Relaxed surfaces of Ga3AlO6 (Cm)

Miller indices refer to the conventional cell with roughly a = 12.2 Å, b = 3.0 Å, c = 5.8 Å, beta = 104.0°. A slab's termination, or an adsorbate's site, needn't be the most stable one. Unless it was free, the lattice is the bulk crystal's, which may come from another functional.

A (100) slab (3 Al, 9 Ga and 18 O atoms), relaxed in r2SCAN with the first 10 atoms held:
30
Lattice="2.9966 0 0 0 5.7698 0 0 0 29.8049" pbc="T T F"
O 1.498 4.424 12.852
Al 0 0.002 12.999
O 1.498 1.155 12.957
Ga 1.498 2.794 13.769
O 0 2.849 14.827
O 0 5.638 14.861
Ga 1.498 5.672 15.916
Ga 0 2.716 16.744
O 1.498 1.491 16.832
O 1.498 4.12 16.953
O 0 0.185 6.983
O 0 2.594 7.005
Al 1.498 1.386 7.254
Ga 0 4.279 7.809
O 1.498 4.296 8.897
O 1.498 1.359 9.059
Ga 0 1.392 10.104
Ga 1.498 4.203 10.846
O 0 2.991 10.966
O 0 5.587 11.069
O 0 2.952 18.729
O 0 5.433 18.818
Al 1.498 4.291 18.91
Ga 0 1.307 19.605
O 1.498 1.35 20.64
O 1.498 4.188 20.785
Ga 0 4.199 21.875
Ga 1.498 1.322 22.53
O 0 0.06 22.772
O 0 2.579 22.793

A (010) slab (7 Al, 21 Ga and 42 O atoms), relaxed in r2SCAN:
70
Lattice="5.7698 0 0 2.8279 11.7645 0 0 0 22.9297" pbc="T T F"
O 5.961 1.989 6.885
O 2.855 2.333 6.87
O 2.845 5.726 6.914
O 5.774 5.932 6.853
O 5.798 9.514 6.899
O 2.585 9.806 6.981
Ga 4.355 1.402 7.157
Ga 5.725 7.666 7.21
Ga 4.218 10.299 7.184
Al 2.903 4.071 7.337
Ga 5.746 4.906 8.345
Ga 2.845 6.824 8.337
O 4.222 0.03 8.37
Ga 1.321 1.854 8.354
Al 7.258 9.901 8.399
O 4.376 11.69 8.378
O 1.548 3.859 8.548
O 4.367 7.865 8.524
O 7.107 7.957 8.524
O 4.18 3.943 8.592
O 5.923 1.849 9.936
O 2.759 2.07 9.941
O 5.883 9.761 9.932
Ga 4.295 1.01 9.96
Al 2.953 4.002 10.04
O 2.813 5.862 9.962
O 5.793 5.865 9.956
Ga 5.641 7.774 10.009
O 2.606 9.948 9.951
Ga 4.268 10.711 9.96
Ga 1.338 1.864 11.465
O 1.592 3.846 11.465
O 4.128 3.944 11.465
Ga 5.744 4.815 11.465
Ga 2.83 6.919 11.465
O 4.402 7.88 11.465
O 7.063 8.001 11.465
Al 7.254 9.911 11.465
O 4.352 11.73 11.465
O 7.069 11.748 11.465
Al 2.953 4.002 12.89
Ga 5.641 7.774 12.921
Ga 4.295 1.01 12.97
O 5.923 1.849 12.994
O 2.759 2.07 12.989
O 2.813 5.862 12.968
O 5.793 5.865 12.974
O 5.883 9.761 12.998
O 2.606 9.948 12.979
Ga 4.268 10.711 12.969
O 4.18 3.943 14.337
O 1.548 3.859 14.382
O 4.367 7.865 14.406
O 7.107 7.957 14.406
Al 7.258 9.901 14.53
O 4.222 0.03 14.559
Ga 1.321 1.854 14.576
Ga 5.746 4.906 14.585
Ga 2.845 6.824 14.593
O 4.376 11.69 14.552
Al 2.903 4.071 15.593
Ga 5.725 7.666 15.72
Ga 4.218 10.299 15.746
Ga 4.355 1.402 15.773
O 2.585 9.806 15.949
O 5.961 1.989 16.044
O 2.845 5.726 16.016
O 5.798 9.514 16.031
O 2.855 2.333 16.06
O 5.774 5.932 16.077

A (20-1) slab (3 Al, 9 Ga and 18 O atoms), relaxed in r2SCAN with the first 10 atoms held:
30
Lattice="2.9966 0 0 1.4983 7.2857 0 0 0 26.8588" pbc="T T F"
Ga 1.498 0.492 11.628
O 2.997 1.364 12.224
O 1.498 3.702 12.429
O 2.997 6.1 12.371
Al 2.997 2.788 13.431
Ga 1.498 5.449 13.412
O 1.498 2.142 14.386
O 2.997 4.452 14.422
O 1.498 6.918 14.651
Ga 1.498 0.519 15.23
O 2.997 5.003 7.121
Ga 1.498 4.14 7.606
O 1.498 2.367 7.806
O 1.498 7.189 7.783
Al 2.997 6.391 8.463
Ga 2.997 1.525 8.689
O 1.498 5.242 9.336
O 1.498 0.495 9.797
O 2.997 2.962 10.023
Ga 1.498 3.853 10.571
Ga 2.997 4.451 16.288
O 1.498 5.351 16.818
O 1.498 0.411 17.059
O 2.997 3.095 17.567
Al 1.498 6.755 18.084
Ga 1.498 1.897 18.475
O 2.997 5.971 18.923
O 2.997 0.98 19.103
Ga 2.997 4.223 19.273
O 1.498 3.389 19.837

A (40-1) slab (4 Al, 12 Ga and 24 O atoms), relaxed in r2SCAN with the first 14 atoms held:
40
Lattice="2.9966 0 0 1.4983 11.661 0 0 0 25.9847" pbc="T T F"
O 2.997 7.97 10.775
O 1.498 3.244 11.113
O 1.498 10.032 11.897
O 2.997 5.413 12.308
Al 2.997 8.793 12.45
O 1.498 0.592 12.802
Ga 1.498 2.426 12.791
O 1.498 7.82 13.067
Ga 1.498 5.994 13.194
Ga 1.498 11.24 13.495
O 2.997 2.988 13.686
O 2.997 9.923 14.024
O 1.498 5.05 14.807
O 2.997 0.431 15.218
O 1.498 10.528 7.105
O 1.498 1.585 7.545
Ga 2.997 0.603 7.677
Ga 2.997 9.452 7.846
O 1.498 8.273 8.205
O 2.997 3.43 9.003
Al 1.498 2.467 9.319
O 2.997 10.429 9.463
O 2.997 1.061 9.697
O 1.498 5.628 9.926
Ga 1.498 7.416 9.862
Ga 1.498 11.009 10.345
Ga 2.997 4.594 10.515
Al 2.997 3.802 15.387
Ga 2.997 9.067 15.64
O 1.498 2.816 15.948
Ga 1.498 1.032 16.112
O 2.997 7.367 16.34
O 1.498 9.675 16.501
Ga 1.498 5.896 16.702
O 2.997 4.84 16.942
O 1.498 0.085 17.716
Al 1.498 10.616 18.037
Ga 2.997 7.834 18.35
O 1.498 6.853 18.555
O 2.997 9.608 18.772
